Relaxed structures: amorphous SiO2/HfO2 with an oxide layer of 75% Gd and 25% Ti

Each slab has the added oxide between SiO2 below and HfO2 above. Learned potentials melted, quenched and relaxed it. DFT then relaxed only its middle, for up to 12 steps.

A slab (Gd6Hf24O109Si24Ti2), relaxed in r2SCAN:
165
Lattice="10.5 0 0 0 10.5 0 0 0 29" pbc="T T F"
O 1.223 1.496 5.238
O 0.797 4.043 5.231
O 8.543 4.627 5.207
O 10.306 6.548 5.229
O 3.434 2.932 5.522
O 5.775 4.204 5.468
O 0.224 9.252 5.567
Si 10.056 5 5.711
Si 1.808 2.898 5.847
Si 1.114 0.074 6.019
Si 7.151 4.893 6.031
O 6.842 6.506 6.063
O 2.092 7.518 6.059
Si 0.482 7.724 6.111
O 2.669 10.062 6.073
Si 4.738 3.371 6.425
O 4.549 8.046 6.369
Si 3.081 8.616 6.707
Si 5.918 7.465 7
O 5.706 2.26 7.195
O 10.038 4.964 7.343
O 0.391 0.531 7.388
O 1.788 3.089 7.485
O 7.397 4.171 7.478
O 6.677 8.809 7.482
O 8.363 1.619 7.573
O 4.088 4.281 7.621
O 0.072 7.45 7.687
Si 7.131 2.637 7.962
Si 9.507 0.617 8.195
O 1.87 5.605 8.347
O 5.611 6.534 8.292
O 2.691 8.867 8.272
O 8.942 9.605 8.3
Si 2.647 4.184 8.357
Si 0.286 5.98 8.367
Si 7.537 9.067 8.828
O 7.064 2.653 9.577
O 6.799 10.331 9.583
O 4.041 0.459 9.686
O 9.874 0.95 9.735
Si 6.362 6.522 9.732
Si 3.297 9.465 9.654
O 7.472 5.356 9.801
O 10.082 5.801 9.781
O 7.384 7.81 9.793
O 2.884 3.828 9.913
O 4.724 8.774 10.178
Si 5.407 10.29 10.398
Si 8.803 5.468 10.69
O 2.2 9.355 10.844
O 5.467 6.265 11.016
Si 7.513 2.757 11.118
Si 9.547 0.476 11.264
O 8.706 3.942 11.37
Si 2.516 4.055 11.487
O 9.17 9.392 11.508
O 8.293 1.443 11.656
O 3.113 7.037 11.705
O 1.13 4.805 11.778
O 8.741 6.638 11.804
O 5.661 0.254 11.913
O 6.169 2.845 12.024
O 0.596 7.726 12.091
Si 2.118 8.233 12.058
O 0.265 0.994 12.159
O 2.297 2.66 12.256
O 3.822 4.697 12.339
Si 4.427 6.246 12.255
Si 9.526 7.985 12.297
Gd 0.057 3.196 12.809
Si 5.685 1.526 12.98
Gd 2.134 0.689 13.369
O 2.528 8.924 13.456
O 4.212 1.573 13.608
O 5.03 6.819 13.622
O 9.176 8.028 13.881
O 6.742 1.62 14.17
O 9.144 3.052 14.425
Gd 3.389 3.611 14.579
O 0.124 10.386 14.599
O 1.448 2.352 14.769
O 2.633 5.495 14.994
O 7.362 5.28 15.066
Hf 7.267 3.331 15.166
Gd 7.053 7.355 15.22
Gd 3.292 7.453 15.232
Ti 10.217 8.834 15.323
Gd 10.119 1.63 15.851
O 5.251 3.499 15.951
O 1.319 8.335 16.048
O 5.235 8.37 16.009
O 8.668 8.86 16.281
O 8.082 2.523 16.769
O 0.265 10.486 17.607
O 7.062 7.383 17.675
O 3.317 7.63 17.697
O 3.262 2.463 17.828
O 0.041 2.552 17.851
Hf 4.975 3.713 17.912
O 3.326 4.945 17.885
Hf 5.097 8.817 17.932
O 3.436 10.129 17.86
O 6.919 4.595 18.008
O 10.413 5.016 17.998
O 6.893 9.953 17.974
O 10.232 7.977 18.147
Hf 1.634 8.875 18.082
Ti 8.434 8.659 18.242
Hf 8.788 3.701 18.266
Hf 1.684 3.679 18.37
O 5.44 2.074 19.012
Hf 3.457 1.001 19.307
Hf 10.49 0.981 19.328
Hf 6.95 0.805 19.423
Hf 6.846 6.143 19.362
Hf 3.402 6.33 19.363
Hf 10.348 6.421 19.448
O 5.177 7.402 19.426
O 8.591 2.096 19.452
O 1.668 7.426 19.574
O 1.677 2.17 19.715
O 8.48 7.394 19.698
O 8.764 10.067 19.732
O 5.094 4.884 19.799
O 1.651 10.15 19.798
O 1.687 4.935 19.903
O 8.656 4.923 19.898
O 5.133 10.185 19.853
O 3.41 0.791 21.483
O 6.915 0.791 21.483
O 10.403 0.794 21.488
O 3.419 6.045 21.489
O 6.914 6.044 21.492
O 10.413 6.046 21.497
O 3.414 3.517 21.674
O 6.913 3.516 21.683
O 10.411 3.52 21.686
O 3.41 8.765 21.682
O 6.913 8.763 21.685
O 10.409 8.766 21.689
Hf 1.664 4.636 21.973
Hf 5.164 4.635 21.971
Hf 8.661 4.636 21.979
Hf 1.659 9.883 21.972
Hf 5.162 9.879 21.966
Hf 8.659 9.883 21.973
Hf 3.412 2.048 23.065
Hf 6.91 2.043 23.069
Hf 10.409 2.048 23.073
Hf 3.412 7.297 23.076
Hf 6.911 7.296 23.079
Hf 10.411 7.299 23.082
O 1.659 0.756 23.44
O 5.162 0.752 23.435
O 8.657 0.753 23.446
O 1.67 6.004 23.447
O 5.162 6.001 23.448
O 1.665 3.196 23.495
O 5.159 3.193 23.496
O 8.659 3.195 23.503
O 8.66 6.003 23.454
O 1.661 8.447 23.503
O 5.161 8.445 23.499
O 8.659 8.447 23.507

A slab (Gd6Hf24O109Si24Ti2), relaxed in r2SCAN:
165
Lattice="10.5 0 0 0 10.5 0 0 0 29" pbc="T T F"
O 4.267 8.167 5.123
O 5.078 5.465 5.177
O 4.216 2.88 5.252
O 3.462 0.288 5.366
O 1.594 2.156 5.646
O 9.48 2.924 5.563
O 6.843 3.628 5.616
Si 5.203 6.975 5.802
O 1.657 8.867 5.762
Si 3.172 1.799 5.923
Si 5.261 3.991 5.877
O 6.788 7.422 5.905
Si 3.259 9.254 5.873
O 10.28 0.239 5.999
O 8.656 5.58 6.086
O 9.494 8.159 6.135
Si 0.085 1.847 6.195
Si 8.335 3.964 6.19
Si 0.212 9.227 6.486
Si 8.275 7.118 6.566
O 4.516 6.729 7.242
O 3.715 9.208 7.444
O 3.427 1.845 7.534
O 4.916 3.97 7.489
O 0.013 2.103 7.796
O 8.313 3.641 7.771
O 0.502 9.185 8.104
O 8.092 7.309 8.187
Si 3.869 7.798 8.242
Si 4.4 2.756 8.462
Si 9.313 2.744 8.664
O 2.362 7.375 8.67
O 5.733 1.923 8.857
Si 1.145 8.256 9.237
O 8.328 1.606 9.346
O 4.879 7.954 9.521
Si 8.84 7.236 9.645
O 10.472 7.203 9.604
O 3.522 3.223 9.718
O 9.906 3.652 9.879
Si 6.838 1.727 9.988
O 8.518 5.837 10.412
O 1.608 9.307 10.372
O 8.427 8.495 10.579
O 1.709 1.505 10.783
O 6.703 3.109 10.82
O 6.465 0.494 10.998
Si 9.468 4.687 11.04
Si 2.975 2.526 11.095
Si 4.654 7.789 11.126
Si 1.133 0.088 11.263
O 9.991 0.077 11.314
O 3.339 6.953 11.37
O 4.157 1.497 11.532
O 4.489 9.324 11.74
Si 9.083 9.283 11.843
Si 5.144 0.313 11.958
O 0.163 5.077 12.052
O 5.881 7.226 12.112
O 2.685 3.636 12.173
O 8.561 3.944 12.245
Si 6.955 3.531 12.342
O 10.218 8.344 12.598
O 5.937 4.695 12.72
Gd 2.368 5.698 12.815
O 1.642 10.219 12.791
O 8.085 9.788 12.965
O 6.813 2.314 13.383
Si 5.738 6.159 13.386
O 5.159 0.333 13.591
O 0.098 2.236 13.649
Si 0.871 8.95 13.586
Ti 10.175 3.983 13.721
O 1.966 7.828 13.864
Gd 8.606 1.106 14.045
O 4.269 6.419 13.99
Gd 3.963 8.828 14.19
O 1.047 4.864 14.585
O 6.85 6.282 14.586
Ti 5.178 2.022 14.759
O 8.774 3.848 14.853
O 0.317 9.69 14.917
O 3.485 2.518 15.008
Gd 1.536 1.482 15.33
O 5.927 3.557 15.62
O 2.81 10.093 15.675
O 7.744 10.282 15.682
Gd 7.408 8.093 15.853
O 5.299 8.768 15.935
O 9.724 1.236 16.098
Hf 7.483 4.753 16.145
O 5.391 1.139 16.299
O 0.894 7.114 16.47
Hf 1.2 5.165 16.612
O 8.791 6.281 16.552
O 0.706 3.18 16.658
Si 8.878 0.02 16.795
Hf 1.153 9.046 16.849
O 9.515 9.062 17.115
Hf 4.444 10.07 17.242
Gd 4.612 3.233 17.532
O 8.467 3.771 17.691
O 2.781 4.635 17.704
O 2.949 8.73 17.681
O 6.268 5.009 17.834
O 0.89 0.485 17.905
O 3.449 1.26 17.956
Hf 9.919 2.404 17.956
O 7.528 7.875 18.046
O 8.435 0.881 18.097
Hf 9.516 7.063 18.283
O 0.287 5.317 18.463
O 0.716 8.097 18.842
O 5.827 10.191 18.796
O 6.013 2.72 19.192
O 4.738 7.784 19.258
Hf 2.121 1.138 19.422
Hf 7.344 4.322 19.37
O 0.684 2.678 19.451
Hf 2.692 8.009 19.517
Hf 7.111 1.05 19.622
Hf 1.837 4.436 19.587
Hf 6.527 8.37 19.603
O 8.365 6.158 19.857
O 8.437 2.682 20.035
O 3.116 2.894 20.012
O 2.826 6.106 20.104
O 2.964 9.907 20.106
O 8.012 9.772 20.153
O 1.797 1.018 21.68
O 7.047 1.016 21.68
O 1.797 4.516 21.681
O 7.044 4.518 21.681
O 1.797 8.018 21.679
O 7.047 8.013 21.679
O 4.324 1.018 21.881
O 9.577 1.014 21.879
O 4.324 4.52 21.88
O 9.574 4.512 21.881
O 4.325 8.018 21.878
O 9.575 8.015 21.877
Hf 3.214 2.768 22.164
Hf 8.464 2.763 22.165
Hf 3.213 6.269 22.165
Hf 8.464 6.264 22.164
Hf 3.214 9.767 22.164
Hf 8.465 9.766 22.164
Hf 0.553 1.013 23.267
Hf 5.8 1.016 23.267
Hf 0.55 4.512 23.267
Hf 5.799 4.517 23.268
Hf 0.549 8.014 23.266
Hf 5.802 8.016 23.266
O 1.848 2.765 23.637
O 7.095 2.765 23.636
O 1.848 6.267 23.638
O 7.098 6.269 23.639
O 1.848 9.765 23.637
O 7.097 9.768 23.636
O 4.654 2.77 23.692
O 9.907 2.763 23.692
O 4.657 6.27 23.691
O 9.908 6.264 23.689
O 4.656 9.766 23.691
O 9.907 9.764 23.691

A slab (Gd6Hf24O109Si24Ti2), relaxed in r2SCAN:
165
Lattice="10.5 0 0 0 10.5 0 0 0 29" pbc="T T F"
O 6.141 0.869 5.16
O 5.346 5.989 5.338
O 4.824 8.987 5.281
O 8.602 1.873 5.447
O 6.362 3.542 5.387
O 3.577 0.885 5.781
Si 7.016 2.098 5.787
Si 4.957 0.007 5.888
O 0.947 1.643 5.921
O 10.083 3.88 5.91
Si 5.143 7.518 5.948
O 1.465 5.712 6.015
O 9.335 6.486 5.971
Si 9.977 2.309 6.256
Si 5.979 4.816 6.317
O 6.708 7.78 6.428
Si 10.425 5.354 6.466
Si 2.174 0.802 6.601
O 1.809 9.721 6.573
Si 7.979 6.825 6.847
O 3.753 7.246 6.811
O 7.331 5.355 7.036
Si 2.366 6.455 7.165
O 6.782 2.084 7.4
O 5.356 10.391 7.486
O 5.014 4.557 7.597
O 1.222 7.476 7.711
O 9.706 1.882 7.803
Si 1.21 9.049 7.92
O 10.347 5.186 8.082
O 2.41 1.189 8.197
O 8.545 7.534 8.166
O 10.334 9.829 8.196
Si 6.513 0.741 8.257
O 2.702 5.34 8.292
O 7.905 10.429 8.275
Si 9.359 0.531 8.637
Si 4.13 4.897 8.913
O 2.324 9.361 9.112
O 4.85 6.21 9.528
Si 2.308 0.402 9.648
Si 9.971 5.191 9.713
Si 8.652 7.833 9.734
O 5.996 0.393 9.824
O 4.312 3.605 9.847
O 9.282 0.697 10.25
O 8.784 6.304 10.217
O 7.272 8.471 10.185
O 9.873 8.659 10.419
O 9.316 3.96 10.464
O 0.737 5.924 10.474
O 3.326 1.319 10.579
Si 6.17 9.47 10.743
O 1.144 0.253 10.775
O 4.786 8.535 10.83
O 2.043 3.834 10.918
Si 3.375 2.947 10.986
Si 4.702 6.874 11.014
Si 10.175 10.125 11.103
Si 1.854 5.386 11.486
O 3.194 6.332 11.458
Gd 7.672 5 11.867
O 5.833 6.266 11.955
O 6.443 10.016 12.213
Gd 4.741 0.763 12.547
O 3.975 2.941 12.467
O 9.93 9.997 12.669
O 6.809 3.35 12.944
O 1.548 5.203 13.058
O 8.69 5.819 13.627
O 3.282 10.463 13.966
Si 10.127 9.53 14.233
Gd 3.449 4.476 14.31
O 1.097 8.798 14.363
O 5.62 1.136 14.471
Gd 10.443 4.815 14.575
O 8.835 8.646 14.71
Hf 6.696 3.066 14.808
Si 2.51 9.383 14.91
O 2.411 2.478 15.049
O 10.323 0.334 15.136
O 3.421 8.079 15.117
O 8.047 1.709 15.262
O 6.096 8.068 15.268
Hf 7.999 6.752 15.379
O 4.7 5.863 15.471
O 4.866 3.269 15.625
Gd 6.978 10.13 15.557
Hf 3.988 1.375 15.696
O 7.174 4.822 15.682
Si 4.702 7.42 15.832
O 1.898 4.813 15.854
O 9.611 5.967 16.195
O 10.283 3.317 16.271
O 2.623 10.252 16.311
Hf 9.505 1.39 16.578
Ti 1.704 3.199 16.678
O 5.456 0.757 17.094
O 8.435 10.205 17.182
O 7.474 7.117 17.318
O 3.265 2.108 17.501
Gd 5.855 5.206 17.501
O 4.644 7.409 17.482
O 0.787 1.438 17.709
O 0.799 6.591 17.962
O 8.23 1.991 18.1
Hf 10.052 5.128 18.116
Ti 2.293 0.149 18.186
O 1.304 3.955 18.41
O 7.882 4.953 18.548
O 1.146 9.445 18.562
Hf 4.784 1.555 18.831
O 5.705 3.355 18.761
O 3.932 9.962 18.887
Hf 8.074 10.386 19.136
Hf 7.801 7.273 19.27
O 6.57 8.971 19.312
Hf 4.541 8.064 19.409
O 9.226 8.773 19.385
Hf 0.664 2.382 19.537
Hf 7.696 3.164 19.522
Hf 0.739 7.757 19.452
O 9.668 3.691 19.683
O 2.523 1.343 19.825
O 5.953 6.488 19.821
O 2.728 7.202 19.842
O 6.459 1.145 19.918
O 9.664 6.351 19.877
O 9.659 1.014 19.991
O 0.902 2.448 21.558
O 7.904 2.447 21.555
O 4.396 2.45 21.556
O 0.901 7.697 21.553
O 4.396 7.699 21.553
O 7.903 7.697 21.55
O 0.906 5.169 21.749
O 4.403 5.173 21.748
O 7.906 5.171 21.742
O 0.905 10.421 21.748
O 4.404 10.425 21.747
O 7.905 10.422 21.749
Hf 2.654 1.042 22.041
Hf 6.155 1.039 22.039
Hf 9.656 1.039 22.04
Hf 2.654 6.29 22.039
Hf 6.156 6.289 22.034
Hf 9.656 6.288 22.036
Hf 0.905 3.704 23.142
Hf 4.404 3.707 23.139
Hf 7.906 3.705 23.136
Hf 0.904 8.952 23.138
Hf 4.403 8.956 23.137
Hf 7.905 8.952 23.136
O 2.653 2.414 23.512
O 6.153 2.415 23.507
O 9.655 2.412 23.511
O 2.652 7.664 23.509
O 6.154 7.663 23.502
O 9.653 7.66 23.505
O 2.657 4.856 23.569
O 6.157 4.855 23.563
O 9.653 4.854 23.565
O 2.655 10.105 23.567
O 6.154 10.103 23.566
O 9.655 10.102 23.567

A slab (Gd6Hf24O109Si24Ti2), relaxed in r2SCAN:
165
Lattice="10.5 0 0 0 10.5 0 0 0 29" pbc="T T F"
O 1.266 4.502 5.194
O 0.423 7.21 5.303
O 9.204 5.132 5.371
O 2.024 1.841 5.52
O 6.231 4.824 5.559
O 7.524 7.031 5.628
O 1.295 9.807 5.588
O 9.134 9.117 5.742
O 6.347 9.361 5.709
Si 0.225 5.643 5.759
O 3.734 3.728 5.903
Si 2.143 3.384 6.023
Si 7.704 5.474 5.966
Si 0.193 8.676 6.028
O 3.873 10.435 6.111
Si 7.675 8.526 6.189
Si 2.305 0.413 6.253
Si 4.957 4.532 6.588
Si 5.14 9.681 6.784
O 4.251 5.845 7.226
O 0.579 5.734 7.353
O 7.866 5.01 7.514
O 4.654 8.32 7.524
O 1.551 3.405 7.565
O 0.396 8.59 7.619
O 2.048 0.667 7.837
O 5.615 3.677 7.804
O 7.579 8.41 7.815
O 5.914 10.472 7.986
O 7.849 2.363 8.254
Si 7.139 3.821 8.334
Si 4.088 7.032 8.313
Si 1.022 4.642 8.477
O 2.556 7.418 8.664
Si 7.001 9.549 8.809
Si 1.189 8.236 8.967
O 8.262 10.46 9.234
Si 1.316 0.705 9.299
O 10.302 1.414 9.435
O 10.192 4.282 9.433
Si 8.618 1.505 9.458
O 4.861 6.279 9.618
O 7.032 4.604 9.745
O 1.89 5.023 9.812
O 0.228 7.33 9.837
O 1.338 9.647 9.752
O 2.457 1.423 10.238
O 6.315 8.973 10.167
Si 5.838 5.322 10.559
O 7.697 2.029 10.762
Si 0.546 4.706 10.786
O 8.335 7.41 10.886
O 5.074 1.412 11.236
Si 9.893 7.326 11.211
Si 3.475 1.109 11.453
O 5.603 3.927 11.544
Si 6.334 2.399 11.61
O 0.81 3.412 11.722
Ti 6.792 8.075 11.729
O 10.431 5.855 11.755
O 6.241 6.257 11.805
O 3.261 10.103 11.985
O 10.268 8.603 12.159
O 2.861 4.806 12.615
O 2.971 2.102 12.675
Si 2.015 3.465 12.805
O 5.323 8.752 12.953
O 7.837 8.63 13.14
O 6.789 2.47 13.19
Si 3.764 9.116 13.185
Si 9.325 9.273 13.321
O 9.069 0.383 13.371
O 2.92 7.752 13.457
O 8.363 5.135 13.637
Hf 6.523 4.752 13.69
O 5.275 6.242 14.155
O 1.423 3.324 14.299
Hf 3.234 5.85 14.293
Ti 7.981 1.46 14.509
O 3.608 9.911 14.631
O 10.013 8.764 14.72
O 4.329 3.803 14.904
Gd 10.082 4.737 14.927
Gd 2.848 1.644 15.041
O 1.36 6.171 15.011
O 9.097 2.567 15.166
Gd 5.608 8.048 15.336
O 6.679 4.399 15.666
Gd 1.776 8.381 15.707
O 7.656 10.328 15.684
O 1.15 0.583 15.821
O 7.624 7.354 15.76
O 6.458 2.007 15.973
O 3.675 7.01 15.999
Si 5.351 3.351 16.164
Hf 8.798 8.798 16.354
O 4.163 2.112 16.768
O 9.642 5.458 17.047
O 0.088 8.847 17.296
Gd 7.385 5.772 17.458
Hf 7.14 0.88 17.558
O 5.177 4.35 17.564
O 5.61 7.133 17.611
Hf 0.629 0.413 17.665
O 2.199 4.777 17.836
O 2.02 7.272 17.829
O 2.449 9.877 17.794
O 5.5 10.294 17.795
O 9.065 0.191 17.852
Hf 3.815 6.208 17.966
O 8.167 7.968 18.245
Hf 3.78 0.865 18.382
O 1.78 1.89 18.442
Hf 0.539 5.98 18.355
O 6.886 2.371 18.715
Gd 5.787 8.633 19.336
Hf 2.326 3.578 19.456
Hf 5.714 3.718 19.511
O 3.817 7.51 19.496
Hf 2.15 8.628 19.461
Hf 9.295 9.07 19.47
O 4.055 2.381 19.609
O 7.098 5.133 19.683
O 0.287 7.54 19.663
O 3.933 4.918 19.83
O 0.538 10.158 19.772
O 0.631 4.721 19.867
O 7.527 10.035 19.903
O 3.855 10.073 19.939
O 2.206 3.697 21.546
O 5.71 3.688 21.549
O 9.206 3.692 21.547
O 2.201 8.943 21.546
O 9.198 8.942 21.549
O 5.707 8.939 21.551
O 2.206 0.967 21.748
O 2.204 6.219 21.732
O 5.703 6.213 21.74
O 9.201 6.217 21.736
O 5.707 0.964 21.755
O 9.204 0.967 21.75
Hf 0.453 5.102 22.024
Hf 3.952 5.1 22.03
Hf 7.454 5.098 22.03
Hf 0.453 10.353 22.035
Hf 3.954 10.353 22.042
Hf 7.455 10.35 22.043
Hf 2.207 2.439 23.132
Hf 5.708 2.435 23.137
Hf 9.208 2.438 23.134
Hf 2.203 7.683 23.125
Hf 5.704 7.681 23.13
Hf 9.203 7.681 23.128
O 0.455 3.728 23.497
O 3.954 3.726 23.502
O 7.458 3.725 23.505
O 0.449 8.972 23.5
O 3.949 8.971 23.504
O 7.452 8.969 23.51
O 0.458 1.287 23.563
O 3.956 1.287 23.569
O 7.458 1.285 23.571
O 0.454 6.532 23.552
O 3.951 6.531 23.556
O 7.453 6.529 23.556

A slab (Gd6Hf24O109Si24Ti2), relaxed in r2SCAN:
165
Lattice="10.5 0 0 0 10.5 0 0 0 29" pbc="T T F"
O 4.432 2.27 5.058
O 1.666 3.479 5.175
O 6.175 0.134 5.344
O 9.395 3.806 5.403
O 7.003 2.709 5.476
O 8.606 9.774 5.727
Si 5.783 1.675 5.785
Si 3.135 2.977 5.791
O 7.207 5.324 6.018
O 6.801 7.912 6
Si 0.353 3.848 6.127
Si 7.929 3.869 6.129
O 0.163 8.031 6.05
Si 7.053 9.508 6.17
O 0.58 0.2 6.284
O 3.737 4.37 6.356
O 2.503 6.864 6.503
Si 10.016 9.482 6.467
O 0.433 5.36 6.743
O 2.725 1.775 6.797
Si 6.63 6.561 6.905
Si 0.928 6.899 6.956
Si 3.577 5.791 7.102
O 5.041 6.431 7.194
Si 1.262 1.297 7.287
O 0.365 2.667 7.273
O 5.627 1.62 7.42
O 8.175 3.65 7.716
O 6.676 9.743 7.743
O 9.646 9.429 8.035
O 7.392 6.573 8.35
Si 6.426 0.661 8.478
O 2.892 5.455 8.534
O 0.65 7.372 8.512
O 1.536 0.612 8.715
O 7.923 1.244 8.74
Si 8.041 2.854 9.084
Si 10.207 8.476 9.23
Si 7.502 7.087 9.845
O 5.844 0.223 9.943
O 6.708 3.353 9.886
O 9.342 3.169 9.965
O 8.933 7.84 10.015
Si 3.2 5.546 10.119
O 6.264 8.068 10.13
Si 1.299 0.336 10.302
O 4.767 5.088 10.254
O 0.666 9.308 10.286
O 2.213 4.445 10.813
Si 6.182 4.601 10.803
O 7.37 5.757 10.773
O 2.955 6.965 10.777
O 0.239 1.304 11.024
Si 6.002 9.421 10.966
O 2.614 0.321 11.245
Si 9.791 2.55 11.39
O 4.58 9.327 11.732
O 7.174 9.505 12.089
O 0.06 3.733 12.22
O 8.482 2.345 12.309
Si 1.65 4.183 12.311
O 10.271 7.828 12.293
Gd 1.918 8.041 12.28
O 6.088 4.231 12.368
Si 3.74 0.038 12.46
O 4.803 1.163 12.957
Ti 8.809 8.342 13.016
O 2.547 3.132 13.071
O 1.586 5.631 13.093
O 9.195 10.339 13.328
Gd 7.208 0.932 13.49
Gd 8.13 4.388 13.456
O 8.129 6.712 13.577
O 2.927 9.768 13.621
Gd 4.579 3.299 13.805
O 6.815 2.883 14.535
O 1.875 7.603 14.5
Si 1.649 6.007 14.727
O 9.456 8.551 14.933
Si 9.459 10.186 14.932
O 2.982 5.303 15.318
O 0.341 0.364 15.364
O 0.299 5.689 15.516
O 8.052 0.213 15.578
O 8.619 4.376 15.631
O 4.739 8.061 15.667
Hf 2.964 8.883 15.676
O 6.367 5.754 15.938
Gd 8.553 6.76 15.859
O 4.674 3.278 15.954
O 1.382 3.31 16.149
O 2.916 0.155 16.585
Hf 6.765 3.618 16.58
Si 5.678 7.103 16.613
Ti 1.015 1.471 16.706
Hf 3.117 4.043 16.892
O 6.996 8.039 16.945
Hf 10.162 4.277 17.068
O 2.33 7.885 17.232
O 9.935 2.212 17.265
O 6.521 1.855 17.486
O 9.538 6.132 17.736
Gd 7.117 10.222 17.703
O 4.901 6.637 17.936
O 0.879 0.245 18.087
O 2.563 2.33 18.091
O 8.246 3.886 18.095
O 5.529 4.042 18.244
O 2.285 5.095 18.409
O 5.003 0.172 18.596
Hf 2.977 0.147 18.658
O 8.812 0.515 18.837
Hf 2.129 7.125 19.066
O 9.113 8.555 19.098
O 0.152 3.859 19.154
Hf 5.357 2.201 19.262
Hf 9.036 2.453 19.286
Hf 9.021 6.673 19.517
O 1.899 9.123 19.534
Hf 5.247 5.55 19.621
Hf 10.375 10.031 19.637
Hf 2.078 3.335 19.88
O 7.133 2.094 20.134
O 4 3.889 20.059
O 7.093 6.384 20.064
O 0.415 6.758 20.13
O 0.266 1.539 20.21
O 3.47 1.488 20.152
O 3.719 6.749 20.178
O 1.973 0.034 21.786
O 5.474 0.038 21.786
O 8.981 0.034 21.787
O 1.972 5.284 21.787
O 5.471 5.287 21.785
O 8.981 5.285 21.787
O 1.973 2.562 21.982
O 5.469 2.565 21.979
O 8.97 2.563 21.984
O 1.969 7.812 21.985
O 5.469 7.814 21.982
O 8.966 7.811 21.985
Hf 0.221 1.449 22.27
Hf 3.72 1.451 22.269
Hf 7.219 1.453 22.27
Hf 0.218 6.699 22.272
Hf 3.718 6.702 22.271
Hf 7.217 6.701 22.272
Hf 1.972 4.036 23.371
Hf 5.47 4.037 23.369
Hf 8.973 4.036 23.371
Hf 1.97 9.287 23.372
Hf 5.47 9.287 23.371
Hf 8.97 9.286 23.371
O 0.222 0.08 23.744
O 3.72 0.082 23.742
O 7.222 0.081 23.741
O 0.223 5.33 23.746
O 3.72 5.332 23.744
O 7.221 5.33 23.741
O 0.222 2.89 23.793
O 3.722 2.89 23.796
O 7.218 2.891 23.795
O 0.217 8.139 23.796
O 3.72 8.142 23.797
O 7.216 8.14 23.799
